Relaxed structures: Cmcm SrSn(010) on P-31m SrSb2O6(10-11)

3 cells of SrSn(010) on 2 of SrSb2O6(10-11), with [100] along [1-210]; the film is strained by +4.3% and +4.2% in the plane and −1.8% along its normal. The learned potential PET-MAD placed the film on the substrate, for up to three pairs of terminations. DFT then relaxed up to 6 Å on each side of the interface, with the rest of the substrate held and the rest of the film rigid, and the same atoms of each slab alone.

The interface (72 O, 24 Sb, 12 Sn and 24 Sr atoms), relaxed in r2SCAN+rVV10:
132
Lattice="5.2861 0 0 0 14.0786 0 0 0 44.8" pbc="T T F"
O 3.729 3.114 7.242
O 1.086 10.154 7.242
O 4.782 0.345 7.279
O 2.139 7.385 7.279
Sb 5.244 2.027 7.934
Sb 2.601 9.067 7.934
O 0.985 3.767 7.97
O 3.628 10.806 7.97
Sr 0.146 6.207 8.297
Sr 2.789 13.246 8.297
O 1.722 1.429 8.667
O 4.365 8.469 8.667
Sb 2.661 3.19 8.892
Sb 0.018 10.229 8.892
O 3.3 5.043 9.333
O 0.657 12.082 9.333
O 4.269 2.214 9.625
O 1.625 9.253 9.625
O 0.986 6.155 10.651
O 3.629 13.195 10.651
O 1.959 3.378 10.761
O 4.602 10.417 10.761
Sb 2.644 5.191 11.219
Sb 0.001 12.23 11.219
O 3.63 6.897 11.535
O 0.987 13.937 11.535
Sr 0.02 2.183 11.864
Sr 2.663 9.222 11.864
O 4.29 4.482 12.106
O 1.647 11.521 12.106
Sb 0 6.186 12.393
Sb 2.643 13.225 12.393
O 3.294 0.98 12.832
O 0.651 8.02 12.832
O 1.647 5.215 12.962
O 4.29 12.254 12.962
O 0.996 2.102 14.143
O 3.639 9.142 14.143
O 4.636 6.337 14.273
O 1.992 13.377 14.273
Sb 2.643 1.131 14.712
Sb 0 8.171 14.712
O 3.639 2.835 14.999
O 0.996 9.874 14.999
Sr 2.643 5.147 15.291
Sr 0 12.187 15.291
O 4.29 0.42 15.584
O 1.647 7.459 15.584
Sb 0 2.124 15.871
Sb 2.643 9.163 15.871
O 0.651 3.957 16.31
O 3.294 10.997 16.31
O 1.647 1.153 16.439
O 4.29 8.192 16.439
O 3.639 5.08 17.621
O 0.996 12.119 17.621
O 4.636 2.275 17.75
O 1.992 9.314 17.75
Sb 0 4.108 18.189
Sb 2.643 11.148 18.189
O 0.996 5.812 18.477
O 3.639 12.852 18.477
Sr 2.643 1.085 18.769
Sr 0 8.124 18.769
O 1.647 3.397 19.061
O 4.29 10.437 19.061
Sb 2.643 5.101 19.349
Sb 0 12.14 19.349
O 3.294 6.934 19.788
O 0.651 13.974 19.788
O 4.29 4.13 19.917
O 1.647 11.169 19.917
O 3.639 1.017 21.099
O 0.996 8.057 21.099
O 1.992 5.252 21.228
O 4.636 12.291 21.228
Sb 0 0.046 21.667
Sb 2.643 7.086 21.667
O 0.991 1.775 21.942
O 3.62 8.785 22.02
Sr 0.073 4.111 22.305
Sr 2.698 11.113 22.506
O 4.264 6.359 22.563
O 1.617 13.451 22.605
Sb 2.64 1.086 22.8
Sb 0 8.072 22.853
O 3.366 2.904 23.324
O 1.6 6.973 23.343
O 4.252 0.063 23.353
O 0.714 9.813 23.368
O 1.986 1.228 24.648
O 4.702 8.086 24.747
O 3.97 11.078 24.837
O 1.133 4.002 24.894
Sb 2.802 2.926 25.235
O 1.239 11.623 25.332
Sb 0.234 9.865 25.373
Sr 0.148 13.774 25.385
Sr 2.656 6.877 25.483
O 3.672 4.592 25.857
O 4.497 2.117 26.018
O 1.893 9.065 25.985
O 3.248 13.392 26.444
Sb 2.874 11.476 26.465
Sb 0.176 3.748 26.653
O 1.997 2.644 27.022
O 4.742 9.75 27.125
O 1.904 6.748 28.209
Sr 2.889 0.654 28.292
Sr 2.764 9.05 28.307
Sr 2.805 4.621 28.649
Sn 0.133 6.951 29.251
Sn 0.281 11.962 29.433
Sn 0.178 2.372 29.814
Sn 0.378 9.436 31.154
Sn 0.362 4.826 31.412
Sn 0.275 14.075 31.508
Sr 2.96 11.755 31.844
Sr 2.954 7.139 31.915
Sr 2.878 2.375 32.041
Sr 0.306 0.059 34.74
Sr 0.306 4.752 34.74
Sr 0.306 9.445 34.74
Sn 2.949 2.411 35.411
Sn 2.949 7.104 35.411
Sn 2.949 11.797 35.411
Sn 2.954 0.065 37.344
Sn 2.954 4.758 37.344
Sn 2.954 9.451 37.344
Sr 0.314 2.406 37.796
Sr 0.314 7.099 37.796
Sr 0.314 11.792 37.796

The strained slab of Cmcm SrSn(010) alone (12 Sn and 12 Sr atoms), relaxed in r2SCAN+rVV10:
24
Lattice="5.2861 0 0 0 14.0786 0 0 0 22.4" pbc="T T F"
Sr 2.937 4.55 6.809
Sr 2.937 9.243 6.809
Sr 2.937 13.935 6.809
Sn 0.294 2.204 7.258
Sn 0.294 6.896 7.258
Sn 0.294 11.589 7.258
Sn 0.292 4.55 9.167
Sn 0.292 9.243 9.167
Sn 0.292 13.936 9.167
Sr 2.936 2.203 9.821
Sr 2.936 6.896 9.821
Sr 2.936 11.589 9.821
Sr 0.292 4.544 12.56
Sr 0.292 9.237 12.56
Sr 0.292 13.93 12.56
Sn 2.935 2.203 13.232
Sn 2.935 6.896 13.232
Sn 2.935 11.589 13.232
Sn 2.94 4.55 15.164
Sn 2.94 9.243 15.164
Sn 2.94 13.936 15.164
Sr 0.299 2.198 15.616
Sr 0.299 6.891 15.616
Sr 0.299 11.584 15.616
